Relaxed structures from a DFT study of the midpoint of the slip by 1/6[11-2] on (111) in a random fcc Cu0.5Pt0.5 alloy

They can include metastable forms and reference structures, such as a clean host or a free molecule. Learned potentials proposed many of the starting structures, and made any amorphous part.

The alloy (36 Cu and 36 Pt atoms), relaxed in r2SCAN with the slip held at 50% of its length:
72
Lattice="8.0311 -4.6367 0 0 9.2735 0 -0.6693 0.3864 13.1574" pbc="T T T"
Pt 3.341 1.122 1.104
Pt 4.665 3.502 1.098
Cu 4.741 -1.158 1.227
Pt 2.016 8.108 1.153
Cu 6.017 -3.467 1.295
Cu 6.015 1.085 1.256
Cu 0.588 1.186 1.294
Pt 1.852 3.432 1.259
Pt 7.358 3.498 1.309
Cu 3.346 5.813 1.265
Cu 7.27 -1.176 1.367
Pt 0.609 5.77 1.353
Cu 7.395 -2.697 3.397
Pt 4.718 -2.649 3.365
Pt 3.3 -0.361 3.422
Cu 6.051 -0.378 3.408
Cu 1.965 1.898 3.387
Pt 4.745 1.909 3.386
Pt 3.291 4.249 3.415
Cu 0.673 -0.346 3.483
Cu 7.355 1.962 3.486
Cu 0.617 4.206 3.451
Pt 6.106 4.286 3.482
Pt 1.934 6.592 3.549
Pt 0.678 2.599 5.535
Pt 6.043 -1.915 5.586
Cu 1.982 0.328 5.629
Pt 7.402 0.461 5.551
Pt 3.326 2.643 5.611
Cu 6.082 2.706 5.634
Cu 2.002 5.04 5.633
Pt 4.692 5.032 5.631
Cu 7.43 4.963 5.629
Cu 0.662 7.409 5.645
Cu 3.306 -1.894 5.653
Pt 4.657 0.367 5.677
Cu 2.048 -1.108 7.753
Cu 4.656 -1.134 7.815
Pt 7.373 -1.148 7.807
Cu 0.726 1.095 7.753
Cu 3.317 1.094 7.809
Cu 6.02 1.155 7.791
Pt 2.051 3.43 7.82
Pt 4.761 3.431 7.821
Cu 7.414 3.499 7.753
Pt 6.078 5.763 7.825
Pt 0.699 5.919 7.78
Pt 3.362 5.907 7.861
Pt 0.778 -0.398 9.901
Cu 3.347 -0.415 9.923
Pt 7.393 -2.729 10.008
Pt 5.94 -0.415 9.994
Cu 2.01 1.913 9.958
Pt 4.57 1.899 9.975
Pt 7.318 1.993 9.977
Pt 0.75 4.259 10.019
Cu 3.41 4.28 9.984
Cu 6.017 4.27 9.993
Cu 2.03 6.587 10.008
Cu 4.657 6.577 10.028
Cu 2.044 0.413 12.039
Cu 3.282 2.662 12.05
Cu 4.725 5.08 12.092
Cu 0.65 7.316 12.126
Pt 3.295 -1.866 12.165
Pt -0.587 0.38 12.181
Cu 4.626 0.398 12.2
Cu 0.73 2.651 12.167
Pt 5.884 2.737 12.195
Pt 2.137 4.975 12.175
Pt 5.994 -1.943 12.299
Pt 7.357 0.362 12.261

The alloy (36 Cu and 36 Pt atoms), relaxed in r2SCAN with the slip held at 50% of its length:
72
Lattice="8.0311 -4.6367 0 0 9.2735 0 0 -0.7728 13.1927" pbc="T T T"
Cu 6.721 -3.819 1.146
Pt 4.019 0.741 1.071
Cu 6.662 0.722 1.142
Pt 2.572 3.025 1.127
Cu 3.98 5.428 1.127
Cu 5.357 -1.589 1.203
Cu 7.964 -1.587 1.195
Pt 2.648 -1.539 1.163
Cu 1.308 0.789 1.159
Pt 8.025 3.119 1.196
Pt 5.324 3.159 1.159
Pt 1.27 5.356 1.199
Cu 0.036 0.799 3.324
Cu 2.636 0.768 3.337
Pt 5.378 5.441 3.3
Cu 6.722 -1.559 3.367
Pt 5.426 0.724 3.395
Cu 8.025 0.8 3.417
Cu 1.275 3.085 3.358
Pt 3.93 3.065 3.449
Pt 3.986 -1.512 3.455
Pt 6.782 3.121 3.512
Pt 2.605 5.434 3.522
Cu 1.346 7.776 3.497
Pt 6.707 -3.088 5.54
Pt 1.35 1.45 5.482
Pt 0.034 3.934 5.496
Cu 2.649 -0.819 5.642
Pt 4.004 1.471 5.616
Cu 6.761 1.548 5.637
Cu 2.665 3.883 5.622
Pt 5.354 3.871 5.634
Cu 3.973 6.216 5.647
Cu 1.327 6.258 5.611
Cu 0.074 8.455 5.633
Pt 5.332 -0.802 5.704
Pt 1.365 4.759 7.727
Cu 5.318 -2.307 7.804
Cu 1.398 -0.054 7.755
Cu 3.995 -0.064 7.834
Cu 6.698 0.004 7.785
Pt 0.007 2.327 7.761
Pt 2.718 2.259 7.801
Pt 5.429 2.268 7.829
Pt 6.741 4.606 7.81
Cu 0.067 6.992 7.75
Cu 2.712 7.01 7.752
Pt 4.023 4.74 7.857
Cu 4.015 -1.568 9.922
Pt 8.008 0.843 9.942
Pt 1.459 7.728 9.929
Pt 6.606 -1.574 9.957
Pt 0.03 0.746 9.986
Cu 2.687 0.76 9.994
Pt 5.24 0.757 10.009
Pt 1.409 3.091 9.965
Cu 4.065 3.11 9.997
Cu 6.678 3.113 9.994
Cu 2.689 5.429 9.979
Cu 5.334 5.388 10.01
Cu 2.71 -0.743 12.118
Cu 1.362 1.523 12.149
Cu 3.974 1.526 12.139
Pt 2.748 3.838 12.131
Cu 5.351 3.874 12.145
Cu 1.347 6.187 12.143
Pt 3.993 6.222 12.105
Cu 5.325 -0.794 12.161
Pt 8.016 -0.803 12.199
Pt 6.635 1.558 12.168
Pt 0.056 8.523 12.181
Pt 6.652 -3.109 12.257

The alloy (36 Cu and 36 Pt atoms), relaxed in r2SCAN with the slip held at 50% of its length:
72
Lattice="8.0311 -4.6367 0 0 9.2735 0 0.6693 0.3864 13.1698" pbc="T T T"
Pt 4.001 0.73 1.076
Cu 6.656 0.725 1.144
Pt 8.016 3.1 1.147
Pt 5.308 3.159 1.113
Cu 7.962 -1.584 1.196
Cu 5.36 -1.536 1.158
Cu 1.302 0.768 1.168
Pt 2.561 3.019 1.161
Pt 1.278 5.367 1.213
Cu 4.027 5.437 1.182
Cu 6.712 5.449 1.17
Pt 2.667 7.718 1.152
Cu 8.109 -3.071 3.277
Cu 6.724 -0.739 3.258
Cu 2.623 1.485 3.291
Pt 5.398 1.543 3.308
Cu 7.987 1.557 3.309
Cu 1.239 3.801 3.294
Pt 5.428 6.256 3.307
Pt 3.989 -0.751 3.428
Pt 3.931 3.861 3.401
Pt 6.82 3.93 3.361
Cu 1.348 8.526 3.371
Pt 2.584 6.182 3.47
Pt 7.356 -1.935 5.468
Cu 0.701 0.352 5.529
Pt 2.028 2.615 5.482
Pt 0.723 5.113 5.47
Cu 4.614 -1.934 5.644
Pt 5.98 0.324 5.629
Cu 3.314 0.353 5.649
Cu 7.437 2.711 5.597
Pt 6.011 5.004 5.617
Cu 2.034 7.461 5.625
Pt 4.702 2.628 5.653
Cu 3.362 5.048 5.659
Cu 3.386 -1.108 7.749
Cu 2.057 1.108 7.727
Cu 7.347 1.147 7.736
Pt 0.669 3.495 7.733
Pt 2.029 5.925 7.725
Cu 0.732 8.16 7.711
Pt 7.414 -3.499 7.774
Cu 5.994 -1.153 7.772
Cu 4.671 1.082 7.812
Pt 3.391 3.415 7.819
Pt 6.115 3.433 7.825
Pt 4.698 5.895 7.854
Pt 2.123 -0.387 9.901
Cu 4.686 -0.417 9.898
Pt 7.28 -0.411 9.941
Pt 0.636 6.639 9.913
Cu 6.018 -2.723 9.986
Pt 0.704 1.911 9.955
Cu 3.35 1.913 9.986
Pt 5.896 1.907 9.98
Pt 2.078 4.258 9.964
Cu 4.737 4.269 9.995
Cu 7.354 4.278 9.968
Cu 3.359 6.585 9.966
Pt 4.673 -1.899 12.076
Pt 0.722 0.413 12.149
Cu 3.37 0.405 12.099
Cu 5.989 0.368 12.135
Cu 2.031 2.686 12.147
Cu 4.628 2.674 12.125
Pt 7.289 2.716 12.122
Pt 3.429 4.995 12.138
Cu 6.027 5.047 12.122
Cu 2.022 7.346 12.112
Pt 7.331 -1.949 12.24
Pt 0.657 5.001 12.194

The alloy (36 Cu and 36 Pt atoms), relaxed in r2SCAN with the slip held at 50% of its length:
72
Lattice="8.0311 -4.6367 0 0 9.2735 0 -0.6693 0.3864 13.1805" pbc="T T T"
Cu 6.716 -3.844 1.146
Cu 5.356 -1.535 1.112
Pt 4.009 0.747 1.055
Pt 2.561 3.027 1.126
Pt 5.322 3.139 1.111
Cu 4.01 5.421 1.1
Pt 2.661 7.731 1.109
Cu 7.959 -1.587 1.174
Cu 6.661 0.724 1.158
Cu 1.309 0.776 1.17
Pt 1.267 5.367 1.183
Pt -0.013 7.749 1.181
Pt 5.388 -3.057 3.206
Cu 6.715 -0.773 3.244
Cu 0.032 1.56 3.238
Pt 3.987 -0.744 3.344
Cu 2.643 1.52 3.292
Cu 1.28 3.803 3.273
Pt 3.939 3.867 3.334
Cu -0.011 6.208 3.335
Cu 1.348 -0.712 3.383
Pt 5.411 1.534 3.356
Pt 6.792 3.904 3.407
Pt 2.592 6.196 3.399
Pt 6.709 -2.325 5.419
Pt 1.334 2.183 5.406
Pt 0.063 4.674 5.361
Cu 3.973 -2.268 5.509
Cu 2.681 -0.043 5.55
Cu 2.645 4.672 5.504
Pt 5.323 4.656 5.541
Cu 1.35 7.025 5.487
Pt 5.35 -0.01 5.609
Pt 3.964 2.286 5.585
Cu 6.769 2.316 5.598
Cu 0.07 9.209 5.56
Cu 2.017 -1.115 7.713
Pt 7.353 -1.125 7.72
Cu 0.744 1.109 7.742
Pt 2.069 3.403 7.723
Cu 7.427 3.517 7.746
Pt 0.673 5.91 7.674
Pt 3.365 5.883 7.746
Pt 6.091 -3.493 7.806
Cu 4.622 -1.149 7.783
Cu 3.347 1.08 7.796
Cu 6.005 1.17 7.801
Pt 4.789 3.439 7.855
Pt 0.787 -0.387 9.91
Cu 3.335 -0.409 9.88
Pt 5.927 -0.421 9.947
Pt 7.346 1.996 9.922
Pt 0.754 4.256 9.919
Cu 2.031 6.58 9.906
Pt 7.405 -2.719 9.972
Cu 2.014 1.924 9.955
Pt 4.554 1.912 10
Cu 3.391 4.275 9.953
Cu 6.016 4.279 9.998
Cu 4.661 6.536 9.952
Pt 3.325 -1.893 12.041
Cu 2.041 0.425 12.088
Cu 4.654 0.369 12.137
Cu 0.693 2.689 12.132
Cu 3.291 2.69 12.116
Pt 5.97 2.709 12.139
Pt 2.078 4.999 12.099
Cu 4.679 5.035 12.112
Cu 0.678 7.347 12.11
Pt 5.983 -1.965 12.226
Pt 7.35 0.349 12.176
Pt -0.607 0.412 12.165

The alloy (36 Cu and 36 Pt atoms), relaxed in r2SCAN with the slip held at 50% of its length:
72
Lattice="8.0311 -4.6367 0 0 9.2735 0 0 -0.7728 13.1774" pbc="T T T"
Pt 4.002 0.742 1.006
Cu 6.726 -3.839 1.139
Pt 2.654 -1.547 1.097
Cu 5.371 -1.529 1.106
Cu 6.656 0.721 1.136
Pt 2.559 3.021 1.131
Pt 5.309 3.148 1.076
Pt 8.011 3.098 1.146
Cu 4.023 5.441 1.12
Cu 7.965 -1.589 1.191
Cu 1.306 0.771 1.158
Pt 1.266 5.366 1.209
Pt 5.398 -3.046 3.225
Pt 3.978 -0.751 3.309
Cu 6.734 -0.77 3.267
Cu 2.637 1.513 3.275
Pt 5.416 1.527 3.287
Cu 0.039 1.561 3.256
Cu 8.021 1.568 3.348
Cu 1.279 3.817 3.306
Pt 3.937 3.878 3.326
Cu 1.334 -0.73 3.355
Pt 6.784 3.905 3.361
Pt 2.591 6.198 3.429
Pt 1.354 2.221 5.405
Pt 0.053 4.712 5.426
Cu 3.979 -2.29 5.521
Pt 6.715 -2.31 5.456
Cu 0.063 -0.054 5.504
Cu 2.644 -0.056 5.488
Pt 5.335 -0.022 5.532
Pt 4.001 2.262 5.499
Cu 6.743 2.325 5.529
Pt 5.355 4.633 5.526
Cu 2.669 4.653 5.543
Cu 1.32 7.029 5.513
Cu 2.723 -1.466 7.594
Cu 1.388 0.69 7.64
Cu 3.975 0.704 7.633
Cu 6.715 0.755 7.639
Cu 0.026 7.763 7.632
Pt 6.738 -3.9 7.693
Cu 5.335 -1.474 7.676
Pt 2.723 3.014 7.717
Pt 0.02 3.085 7.685
Pt 1.377 5.566 7.674
Pt 5.415 2.994 7.789
Pt 4.037 5.535 7.753
Cu 4.006 -1.563 9.831
Pt 5.241 0.817 9.832
Pt 1.43 7.688 9.835
Pt 6.606 -1.586 9.941
Pt 0.058 0.745 9.937
Cu 2.682 0.767 9.871
Pt 7.99 0.805 9.929
Pt 1.405 3.105 9.986
Cu 4.046 3.144 10
Cu 6.705 3.134 9.969
Cu 2.7 5.397 9.97
Cu 5.352 5.369 9.972
Cu 2.703 -0.745 12.026
Pt 4.014 6.235 12.048
Cu 5.304 -0.763 12.058
Cu 1.371 1.513 12.129
Cu 3.957 1.519 12.051
Pt 6.602 1.547 12.099
Pt 2.754 3.849 12.15
Cu 5.359 3.886 12.107
Cu 1.347 6.183 12.098
Pt 0.077 8.509 12.14
Pt 6.675 -3.126 12.218
Pt 8.004 -0.806 12.206

The alloy (36 Cu and 36 Pt atoms), relaxed in r2SCAN with the slip held at 50% of its length:
72
Lattice="8.0311 -4.6367 0 0 9.2735 0 0.6693 0.3864 13.1739" pbc="T T T"
Pt 3.986 0.751 1.041
Cu 5.356 -1.532 1.121
Cu 6.66 0.722 1.136
Cu 1.303 0.776 1.147
Pt 2.556 3.042 1.098
Pt 5.32 3.148 1.065
Pt 8.021 3.087 1.128
Cu 4.006 5.421 1.05
Pt 2.663 7.724 1.07
Cu 7.967 -1.575 1.196
Pt 1.276 5.363 1.162
Cu 6.735 5.423 1.151
Pt 5.391 6.223 3.212
Cu 8.066 -3.072 3.254
Cu 6.716 -0.773 3.264
Pt 3.972 -0.747 3.319
Cu 2.625 1.529 3.266
Pt 5.423 1.524 3.297
Cu 8.029 1.559 3.316
Cu 1.276 3.825 3.284
Pt 3.945 3.872 3.299
Pt 6.798 3.9 3.341
Cu 1.341 8.545 3.337
Pt 2.597 6.195 3.383
Pt 8.058 0.073 5.402
Pt 1.342 2.226 5.4
Pt 6.709 -2.303 5.453
Cu 2.645 -0.048 5.506
Pt 3.991 2.254 5.49
Cu 6.763 2.322 5.506
Cu 2.668 4.644 5.477
Pt 5.382 4.63 5.492
Cu 8.107 4.586 5.491
Cu 1.333 7.028 5.475
Cu 3.971 6.986 5.501
Pt 5.322 -0.023 5.572
Cu 1.39 0.726 7.621
Cu 8.099 3.118 7.606
Pt 1.38 5.525 7.59
Cu 2.71 7.784 7.604
Cu 5.318 -1.526 7.696
Pt 8.029 -1.515 7.686
Cu 3.997 0.724 7.717
Cu 6.682 0.764 7.683
Pt 2.715 3.034 7.687
Pt 5.435 3.023 7.702
Pt 6.75 5.374 7.689
Pt 4.03 5.509 7.682
Cu 3.989 -0.784 9.763
Pt 8.026 1.586 9.786
Cu 4.088 3.872 9.823
Cu 6.684 3.886 9.841
Cu 2.711 6.236 9.819
Pt 1.441 8.507 9.773
Pt 8.039 -3.108 9.886
Pt 6.582 -0.817 9.901
Cu 2.669 1.537 9.869
Pt 5.248 1.53 9.948
Pt 1.467 3.886 9.895
Cu 5.306 6.128 9.857
Pt 4.693 -1.888 12.002
Cu 3.397 0.413 12.004
Pt 3.383 4.999 11.984
Pt 0.75 0.384 12.137
Cu 2.02 2.67 12.112
Cu 4.611 2.709 12.107
Pt 7.248 2.7 12.054
Cu 6.029 5.043 12.065
Cu 2.026 7.336 12.055
Cu 6.009 0.368 12.159
Pt 0.632 5.03 12.158
Pt 7.369 -1.963 12.265

The alloy (36 Cu and 36 Pt atoms), relaxed in r2SCAN with the slip held at 50% of its length:
72
Lattice="8.0295 -4.6358 0 0 9.2716 0 -0.6691 0.3863 13.1708" pbc="T T T"
Cu 2.008 -1.129 1.243
Cu 0.66 1.135 1.196
Pt 5.956 1.176 1.2
Cu 2.016 3.407 1.241
Cu 4.628 3.497 1.225
Pt 7.384 3.487 1.183
Pt 7.424 -1.217 1.284
Pt 4.596 -1.13 1.289
Cu 3.242 1.146 1.268
Pt 5.967 5.748 1.29
Pt 0.767 5.76 1.252
Cu 3.348 5.822 1.271
Cu 4.692 -2.691 3.423
Cu 3.325 -0.381 3.42
Pt 1.946 1.947 3.362
Pt 4.676 1.941 3.42
Cu 7.384 1.922 3.417
Cu 6.054 4.233 3.407
Pt 3.35 4.327 3.351
Cu 2.027 6.591 3.403
Pt 0.675 8.837 3.392
Cu 7.338 -2.711 3.473
Pt 6.006 -0.404 3.529
Pt 0.66 4.306 3.552
Pt 3.361 -1.931 5.512
Pt 7.378 -4.183 5.648
Cu 6.084 -1.909 5.629
Pt 1.999 0.388 5.596
Cu 4.734 0.389 5.629
Pt 6.148 2.63 5.618
Pt 3.322 2.728 5.616
Cu 1.963 5.057 5.64
Pt 4.744 5.058 5.567
Cu 0.687 7.28 5.583
Cu 7.387 0.357 5.691
Cu 0.621 2.741 5.655
Pt 4.765 -1.131 7.74
Cu 6.078 -3.445 7.789
Cu 7.359 -1.124 7.773
Cu 0.651 1.164 7.807
Cu 6.08 1.158 7.793
Cu 7.379 3.446 7.787
Pt 1.871 3.471 7.828
Pt 4.741 3.451 7.817
Cu 0.593 5.799 7.768
Pt 3.301 5.789 7.783
Pt 1.91 8.125 7.798
Pt 3.335 1.155 7.879
Pt 7.495 -2.68 9.945
Cu 7.355 1.928 9.91
Pt 6.146 4.229 9.945
Pt 4.726 -2.69 9.988
Cu 3.33 -0.351 10.004
Cu 0.713 -0.339 9.97
Pt 6.072 -0.299 9.966
Cu 2.019 1.889 10.041
Cu 4.677 1.902 9.976
Pt 3.329 4.189 10.044
Cu 0.659 4.266 10.009
Pt 1.909 6.582 9.965
Cu 7.405 -4.209 12.137
Cu 4.657 0.357 12.109
Cu 7.357 0.367 12.149
Pt 5.989 2.644 12.064
Pt 0.617 7.424 12.14
Pt 3.311 -1.888 12.183
Pt 6.074 -1.943 12.178
Cu 1.983 0.393 12.184
Pt 3.291 2.601 12.24
Cu 0.677 2.663 12.208
Cu 4.702 4.973 12.186
Pt 1.948 4.986 12.257

The alloy (36 Cu and 36 Pt atoms), relaxed in r2SCAN with the slip held at 50% of its length:
72
Lattice="8.0295 -4.6358 0 0 9.2716 0 0 -0.7726 13.1809" pbc="T T T"
Cu 1.335 0.762 1.064
Cu 3.991 0.77 1.119
Pt 6.659 0.792 1.144
Pt 0.052 3.036 1.131
Cu 5.317 3.087 1.102
Pt 8.01 3.151 1.145
Cu 2.677 -1.475 1.169
Pt 5.278 -1.544 1.208
Cu 2.657 2.991 1.155
Cu 3.997 5.345 1.244
Pt 6.629 5.367 1.193
Pt 1.396 5.422 1.302
Pt 2.625 0.794 3.284
Pt 4.035 3.185 3.308
Cu 3.991 -1.564 3.412
Cu 0 0.763 3.404
Pt 5.338 0.764 3.412
Cu 6.69 3.125 3.378
Cu 5.355 5.438 3.415
Pt 1.337 7.638 3.391
Pt 6.69 -1.591 3.521
Cu 8.018 0.759 3.478
Pt 1.338 3.181 3.482
Cu 2.716 5.423 3.478
Pt 4.048 6.191 5.525
Cu 6.761 -3.077 5.62
Pt 2.664 -0.765 5.573
Cu 5.412 -0.774 5.618
Pt 6.799 1.473 5.618
Cu 1.293 1.591 5.587
Pt 3.979 1.572 5.59
Cu 2.63 3.889 5.621
Pt 5.408 3.893 5.558
Cu 1.352 6.122 5.606
Pt 0.017 8.568 5.627
Cu 0.036 3.829 5.675
Pt 5.445 -2.285 7.739
Cu 1.315 0.006 7.784
Cu 6.756 0.001 7.791
Cu -0.001 2.348 7.756
Pt 2.534 2.309 7.795
Pt 5.406 2.289 7.804
Cu 1.262 4.64 7.765
Pt 3.965 4.63 7.763
Cu 6.746 4.66 7.775
Cu 0.016 6.926 7.783
Pt 2.582 6.973 7.794
Pt 4.007 -0.005 7.857
Pt 0.124 0.787 9.931
Pt 6.799 3.067 9.947
Cu 0.004 5.41 9.925
Cu 4.013 -1.501 10.002
Pt 6.744 -1.449 9.968
Cu 2.681 0.724 9.997
Cu 5.355 0.746 9.976
Pt 3.997 3.028 10.008
Cu 1.33 3.107 9.981
Pt 2.596 5.429 9.959
Pt 5.387 5.427 9.964
Cu 1.372 7.76 9.971
Pt 6.73 -3.093 12.146
Cu 2.643 -0.768 12.142
Cu 5.321 -0.778 12.136
Cu 1.344 1.499 12.135
Pt 6.658 1.509 12.092
Cu 0.021 3.855 12.149
Pt 1.319 6.219 12.141
Cu 0.035 8.517 12.129
Pt 3.941 1.441 12.189
Pt 2.64 3.804 12.223
Cu 5.34 3.833 12.172
Pt 3.988 6.237 12.189

The alloy (36 Cu and 36 Pt atoms), relaxed in r2SCAN with the slip held at 50% of its length:
72
Lattice="8.0295 -4.6358 0 0 9.2716 0 0.6691 0.3863 13.1607" pbc="T T T"
Cu 1.352 0.743 1.131
Pt 6.646 0.761 1.15
Cu 2.679 3.066 1.143
Cu 5.303 3.083 1.12
Cu 3.995 5.413 1.133
Pt 5.267 -1.534 1.175
Cu 3.961 0.773 1.151
Pt 0.061 3.021 1.185
Pt 8.035 3.118 1.175
Pt 1.402 5.411 1.215
Pt 6.632 5.353 1.155
Cu 2.663 7.766 1.178
Cu 3.968 -0.748 3.259
Cu 8.05 1.51 3.345
Pt 2.629 1.57 3.252
Cu 6.71 3.856 3.287
Pt 4.042 3.953 3.26
Cu 5.349 6.181 3.256
Cu 7.979 -3.12 3.377
Pt 6.631 -0.818 3.444
Pt 5.394 1.583 3.361
Cu 2.734 6.225 3.373
Pt 1.347 8.449 3.393
Pt 1.33 3.911 3.479
Pt 4.71 -1.932 5.437
Pt 3.328 0.37 5.541
Pt 7.483 2.652 5.534
Pt 6.057 5.042 5.459
Cu 7.479 -1.89 5.614
Cu 6.085 0.411 5.628
Pt 4.626 2.724 5.598
Cu 3.252 5.019 5.556
Cu 2.045 7.268 5.626
Pt 0.685 0.47 5.675
Cu 1.987 2.726 5.658
Cu 0.692 5.016 5.682
Pt 6.1 -1.132 7.697
Pt 4.635 5.786 7.703
Cu 7.395 -3.45 7.771
Pt 3.266 -1.139 7.779
Cu 1.996 1.156 7.806
Pt 4.675 1.164 7.85
Cu 7.416 1.168 7.761
Cu 0.662 3.504 7.761
Pt 3.203 3.48 7.804
Pt 6.094 3.453 7.756
Cu 1.929 5.796 7.756
Cu 0.692 8.072 7.77
Pt 6.059 -2.685 9.941
Pt 7.398 -0.292 9.937
Pt 0.793 1.943 9.937
Pt 7.474 4.215 9.927
Cu 0.665 6.564 9.909
Pt 3.265 6.583 9.924
Cu 2.046 -0.354 9.955
Cu 4.681 -0.334 9.979
Cu 3.348 1.89 9.996
Cu 6.031 1.914 9.961
Pt 4.687 4.19 9.964
Cu 1.985 4.264 9.969
Pt 4.65 -1.868 12.143
Pt 7.409 -1.922 12.136
Cu 0.709 0.396 12.133
Cu 3.306 0.396 12.14
Cu 5.982 0.39 12.111
Pt 7.329 2.671 12.105
Cu 0.681 5.011 12.122
Cu 6.014 4.988 12.136
Pt 1.986 7.376 12.112
Cu 2.012 2.648 12.157
Pt 4.614 2.599 12.173
Pt 3.317 4.953 12.15

The alloy (36 Cu and 36 Pt atoms), relaxed in r2SCAN with the slip held at 50% of its length:
72
Lattice="8.0295 -4.6358 0 0 9.2716 0 -0.6691 0.3863 13.1707" pbc="T T T"
Cu 2.674 -1.493 1.142
Cu 1.354 0.745 1.085
Cu 3.975 0.769 1.116
Pt 0.055 3.01 1.149
Cu 2.678 3.065 1.09
Cu 5.307 3.081 1.102
Cu 3.999 5.417 1.098
Pt 5.273 -1.541 1.188
Pt 6.646 0.768 1.167
Pt 6.627 5.348 1.177
Pt 1.391 5.42 1.163
Pt -0.013 7.75 1.16
Pt 2.639 1.559 3.199
Pt 4.024 3.942 3.197
Cu 5.358 -3.094 3.302
Cu 3.997 -0.749 3.283
Cu 2.701 6.213 3.271
Pt 1.344 8.459 3.302
Pt 6.669 -0.819 3.45
Cu -0.032 1.521 3.362
Pt 5.36 1.572 3.357
Pt 1.322 3.913 3.389
Cu 6.711 3.856 3.351
Cu 0.01 6.177 3.394
Pt 4.048 -2.298 5.372
Cu 2.652 4.69 5.437
Pt 2.686 0.014 5.471
Cu 5.418 0.016 5.533
Cu 1.282 2.323 5.458
Pt 3.946 2.371 5.506
Pt 5.391 4.685 5.471
Cu 1.369 6.893 5.479
Cu 6.728 -2.297 5.592
Pt 0.012 0.05 5.583
Pt 6.802 2.231 5.631
Cu 0.065 4.562 5.597
Pt 1.869 3.501 7.648
Cu 6.107 -3.49 7.749
Pt 4.77 -1.152 7.699
Cu 0.56 5.834 7.703
Pt 3.306 5.79 7.678
Pt 1.905 8.139 7.742
Cu 7.346 -1.139 7.764
Cu 6.06 1.124 7.822
Cu 0.641 1.2 7.777
Pt 4.799 3.428 7.77
Cu 7.377 3.46 7.832
Pt 3.324 1.164 7.858
Pt 4.72 -2.697 9.933
Pt 7.481 -2.693 9.937
Cu 0.718 -0.332 9.947
Cu 7.36 1.917 9.922
Pt 3.333 4.178 9.913
Cu 0.662 4.265 9.897
Pt 1.926 6.595 9.895
Cu 3.344 -0.336 9.97
Pt 6.055 -0.308 9.966
Cu 2.004 1.913 9.958
Cu 4.695 1.906 9.969
Pt 6.133 4.219 9.965
Cu 7.401 -4.234 12.143
Pt 3.316 -1.865 12.134
Pt 6.06 -1.943 12.144
Cu 1.974 0.404 12.114
Cu 4.646 0.385 12.127
Cu 7.374 0.368 12.119
Pt 3.277 2.605 12.146
Cu 0.676 2.659 12.13
Pt 5.987 2.652 12.109
Pt 1.979 4.961 12.107
Cu 4.669 4.982 12.131
Pt 0.649 7.392 12.094

The alloy (36 Cu and 36 Pt atoms), relaxed in r2SCAN with the slip held at 50% of its length:
72
Lattice="8.0295 -4.6358 0 0 9.2716 0 0 -0.7726 13.1774" pbc="T T T"
Cu 2.676 -1.505 1.129
Cu 1.354 0.747 1.083
Cu 3.961 0.765 1.111
Pt 6.649 0.765 1.131
Pt 0.055 3.015 1.134
Cu 2.672 3.061 1.083
Cu 5.305 3.086 1.082
Pt 8.023 3.119 1.137
Cu 4.003 5.417 1.078
Pt 6.628 5.355 1.146
Pt 5.27 -1.54 1.163
Pt 1.399 5.418 1.152
Pt 2.629 1.556 3.223
Pt 4.013 3.942 3.181
Cu 5.351 -3.085 3.282
Cu 8.004 -3.101 3.336
Pt 1.358 -0.818 3.297
Cu 3.997 -0.757 3.284
Pt 5.353 1.562 3.308
Cu 6.718 3.856 3.298
Cu 0.031 6.177 3.34
Cu 2.701 6.208 3.273
Pt 6.661 -0.806 3.42
Pt 1.317 3.91 3.394
Pt 4.033 -2.301 5.373
Pt 5.411 4.667 5.404
Cu 6.739 -2.3 5.527
Pt 2.682 -0.002 5.509
Cu 5.404 0.003 5.537
Pt 0.021 0.071 5.529
Pt 6.831 2.229 5.515
Pt 3.987 2.343 5.471
Cu 1.277 2.352 5.5
Cu 2.626 4.68 5.462
Cu 1.367 6.909 5.492
Cu 0.021 4.59 5.569
Pt 2.517 3.123 7.645
Cu 1.244 5.427 7.607
Pt 3.992 5.391 7.592
Cu 6.747 -3.852 7.662
Pt 5.411 -1.537 7.654
Cu 8.011 -1.529 7.666
Cu 6.738 0.748 7.744
Cu 1.335 0.769 7.686
Pt 5.422 3.085 7.655
Cu 0.032 7.731 7.683
Pt 2.604 -1.568 7.763
Pt 4.011 0.799 7.791
Pt 2.609 5.499 9.841
Pt 6.744 -1.446 9.947
Pt 0.101 0.776 9.903
Pt 4.002 3.001 9.914
Pt 6.783 3.023 9.929
Cu 1.334 3.086 9.941
Cu 0.023 5.395 9.902
Pt 5.39 5.439 9.899
Cu 4.034 -1.454 9.957
Cu 2.662 0.701 9.978
Cu 5.373 0.737 9.97
Cu 1.346 7.777 9.974
Pt 6.734 -3.09 12.118
Cu 2.636 -0.764 12.129
Cu 5.315 -0.772 12.117
Cu 1.34 1.49 12.123
Pt 6.657 1.501 12.101
Cu 0.023 3.846 12.117
Pt 2.655 3.811 12.094
Cu 5.344 3.83 12.109
Pt 1.319 6.22 12.083
Pt 3.986 6.251 12.115
Cu 0.028 8.51 12.123
Pt 3.941 1.44 12.152
